Relaxed crystal structures

Li2Mg2In (R-3m), relaxed in r2SCAN:
{"group": "R-3m", "cell": {"a": 4.808, "c": 14.68}, "sites": [["Li", "6c", 0, 0, 0.4014], ["Mg", "6c", 0, 0, 0.208], ["In", "3a", 0, 0, 0]]}

Li2Cd2In (R-3m), relaxed in r2SCAN:
{"group": "R-3m", "cell": {"a": 4.789, "c": 14.635}, "sites": [["Li", "6c", 0, 0, 0.4], ["Cd", "6c", 0, 0, 0.2057], ["In", "3a", 0, 0, 0]]}

Li2Cd2In (R3m), relaxed in PBEsol:
{"group": "R3m", "cell": {"a": 4.734, "c": 14.698}, "sites": [["Cd", "3a", 0, 0, 0], ["Li", "3a", 0, 0, 0.2025], ["In", "3a", 0, 0, 0.4045], ["Cd", "3a", 0, 0, 0.5998], ["Li", "3a", 0, 0, 0.8002]]}

Li2Mg2In (R3m), relaxed in PBEsol:
{"group": "R3m", "cell": {"a": 4.833, "c": 14.79}, "sites": [["Mg", "3a", 0, 0, 0], ["Li", "3a", 0, 0, 0.1968], ["In", "3a", 0, 0, 0.3952], ["Mg", "3a", 0, 0, 0.5934], ["Li", "3a", 0, 0, 0.7931]]}

Li2Mg2In (R-3m), relaxed in r2SCAN:
{"group": "R-3m", "cell": {"a": 4.843, "c": 15.03}, "sites": [["Li", "6c", 0, 0, 0.1947], ["Mg", "6c", 0, 0, 0.3976], ["In", "3a", 0, 0, 0]]}

Li2Mg2In (R-3m), relaxed in PBEsol:
{"group": "R-3m", "cell": {"a": 4.82, "c": 14.897}, "sites": [["Li", "6c", 0, 0, 0.1951], ["Mg", "6c", 0, 0, 0.3977], ["In", "3a", 0, 0, 0]]}

Li2Mg2In (R3m), no spin, relaxed in r2SCAN:
{"group": "R3m", "cell": {"a": 4.811, "c": 14.747}, "sites": [["In", "3a", 0, 0, 0], ["Mg", "3a", 0, 0, 0.2069], ["Mg", "3a", 0, 0, 0.4132], ["Li", "3a", 0, 0, 0.6157], ["Li", "3a", 0, 0, 0.8057]]}

Li2Mg2In (R3m), relaxed in r2SCAN:
{"group": "R3m", "cell": {"a": 4.81, "c": 14.742}, "sites": [["In", "3a", 0, 0, 0], ["Mg", "3a", 0, 0, 0.207], ["Mg", "3a", 0, 0, 0.4134], ["Li", "3a", 0, 0, 0.6157], ["Li", "3a", 0, 0, 0.8059]]}

Mg2Hg2In (I4mm), no spin, relaxed in r2SCAN:
{"group": "I4mm", "cell": {"a": 3.232, "c": 21.062}, "sites": [["In", "2a", 0, 0, 0], ["Mg", "2a", 0, 0, 0.6075], ["Hg", "2a", 0, 0, 0.1993], ["Mg", "2a", 0, 0, 0.7923], ["Hg", "2a", 0, 0, 0.3864]]}

Mg2Ag2In (R3m), relaxed in PBEsol:
{"group": "R3m", "cell": {"a": 4.725, "c": 14.659}, "sites": [["In", "3a", 0, 0, 0], ["Mg", "3a", 0, 0, 0.2085], ["Mg", "3a", 0, 0, 0.4205], ["Ag", "3a", 0, 0, 0.6121], ["Ag", "3a", 0, 0, 0.8069]]}

Mg2Ag2In (I4mm), no spin, relaxed in r2SCAN:
{"group": "I4mm", "cell": {"a": 3.266, "c": 18.176}, "sites": [["In", "2a", 0, 0, 0], ["Mg", "2a", 0, 0, 0.6195], ["Ag", "2a", 0, 0, 0.2138], ["Mg", "2a", 0, 0, 0.8045], ["Ag", "2a", 0, 0, 0.3956]]}

Li2Mg2In (R3m), no spin, relaxed in r2SCAN:
{"group": "R3m", "cell": {"a": 4.802, "c": 29.463}, "sites": [["In", "3a", 0, 0, 0], ["In", "3a", 0, 0, 0.8063], ["Mg", "3a", 0, 0, 0.7047], ["Mg", "3a", 0, 0, 0.4108], ["Mg", "3a", 0, 0, 0.201], ["Mg", "3a", 0, 0, 0.6033], ["Li", "3a", 0, 0, 0.1018], ["Li", "3a", 0, 0, 0.5051], ["Li", "3a", 0, 0, 0.9027], ["Li", "3a", 0, 0, 0.3071]]}

Li2Mg2In (I4/m), relaxed in r2SCAN:
{"group": "I4/m", "cell": {"a": 10.847, "c": 6.689}, "sites": [["In", "8h", 0.2077, 0.3923, 0], ["Mg", "2a", 0, 0, 0], ["Mg", "2b", 0, 0, 0.5], ["Mg", "8h", 0.2811, 0.1034, 0], ["Mg", "4d", 0, 0.5, 0.25], ["Li", "16i", 0.0971, 0.2082, 0.2604]]}
